Relaxed structures: Fd-3m C(111) on P-3m1 CaZn2P2(0001)

7 cells of C(111) on 3 of CaZn2P2(0001), with [12-3] along [1-100]; the film is strained by +4.2% and +4.2% in the plane and −0.6% along its normal. The learned potential PET-MAD placed the film on the substrate, for up to three pairs of terminations. DFT then relaxed up to 6 Å on each side of the interface, with the rest of the substrate held and the rest of the film rigid, and the same atoms of each slab alone.

The strained slab of Fd-3m C(111) alone (C98H7), relaxed in r2SCAN+rVV10:
105
Lattice="0 6.9347 0 -6.0056 -3.4673 0 0 0 26.88" pbc="T T F"
C -5.721 -1.962 6.613
C -1.43 -0.477 6.61
C -4.003 0.018 6.617
C -2.286 2 6.619
C -4.859 2.496 6.621
C -0.572 3.983 6.61
C -3.144 4.477 6.611
C -2.859 -0.974 6.888
C -5.436 -0.477 6.887
C -1.144 1.007 6.888
C -3.718 1.503 6.889
C -2.002 3.487 6.888
C -4.576 3.984 6.883
C -0.286 5.468 6.888
C -2.858 -0.982 8.549
C -4.574 3.973 8.546
C -5.43 -0.483 8.55
C -1.14 1.002 8.551
C -3.715 1.496 8.554
C -1.998 3.475 8.552
C -0.287 5.46 8.551
C -6.002 -3.457 9.039
C -4.289 -1.475 9.038
C -2.57 0.502 9.041
C -5.149 1.003 9.039
C -0.853 2.488 9.039
C -3.43 2.985 9.043
C -1.716 4.963 9.038
C -6.004 -3.459 10.589
C -4.288 -1.478 10.589
C -2.572 0.503 10.589
C -5.146 0.999 10.589
C -0.856 2.485 10.589
C -3.43 2.98 10.589
C -1.714 4.961 10.589
C -5.718 -1.973 11.1
C -1.428 -0.487 11.1
C -4.002 0.008 11.1
C -2.286 1.989 11.1
C -4.86 2.485 11.1
C -0.57 3.971 11.1
C -3.144 4.466 11.1
C -5.718 -1.973 12.632
C -1.428 -0.487 12.632
C -4.002 0.008 12.632
C -2.286 1.989 12.632
C -4.86 2.485 12.632
C -0.57 3.971 12.632
C -3.144 4.466 12.632
C -2.858 -0.983 13.143
C -5.432 -0.487 13.143
C -1.142 0.999 13.143
C -3.716 1.494 13.143
C -2 3.475 13.143
C -4.574 3.971 13.143
C -0.284 5.457 13.143
C -2.858 -0.983 14.676
C -5.432 -0.487 14.676
C -1.142 0.999 14.676
C -3.716 1.494 14.676
C -2 3.475 14.676
C -4.574 3.971 14.676
C -0.284 5.457 14.676
C -6.004 -3.459 15.186
C -4.288 -1.478 15.186
C -2.572 0.503 15.186
C -5.146 0.999 15.186
C -0.856 2.485 15.186
C -3.43 2.98 15.186
C -1.714 4.961 15.186
C -6.004 -3.459 16.718
C -4.288 -1.478 16.718
C -2.572 0.503 16.718
C -5.146 0.999 16.718
C -0.856 2.485 16.718
C -3.43 2.98 16.718
C -1.714 4.961 16.718
C -5.718 -1.973 17.229
C -1.428 -0.487 17.229
C -4.002 0.008 17.229
C -2.286 1.989 17.229
C -4.86 2.485 17.229
C -0.57 3.971 17.229
C -3.144 4.466 17.229
C -5.718 -1.973 18.766
C -1.428 -0.487 18.766
C -4.002 0.008 18.766
C -2.286 1.989 18.766
C -4.86 2.485 18.766
C -0.57 3.971 18.766
C -3.144 4.466 18.766
C -2.859 -0.982 19.246
C -5.432 -0.487 19.246
C -1.143 0.999 19.246
C -3.716 1.494 19.246
C -2.001 3.476 19.246
C -4.574 3.971 19.246
C -0.285 5.457 19.246
H -2.858 -0.983 20.345
H -5.431 -0.488 20.345
H -1.142 0.998 20.345
H -3.715 1.493 20.345
H -2 3.475 20.345
H -4.574 3.97 20.345
H -0.284 5.456 20.345
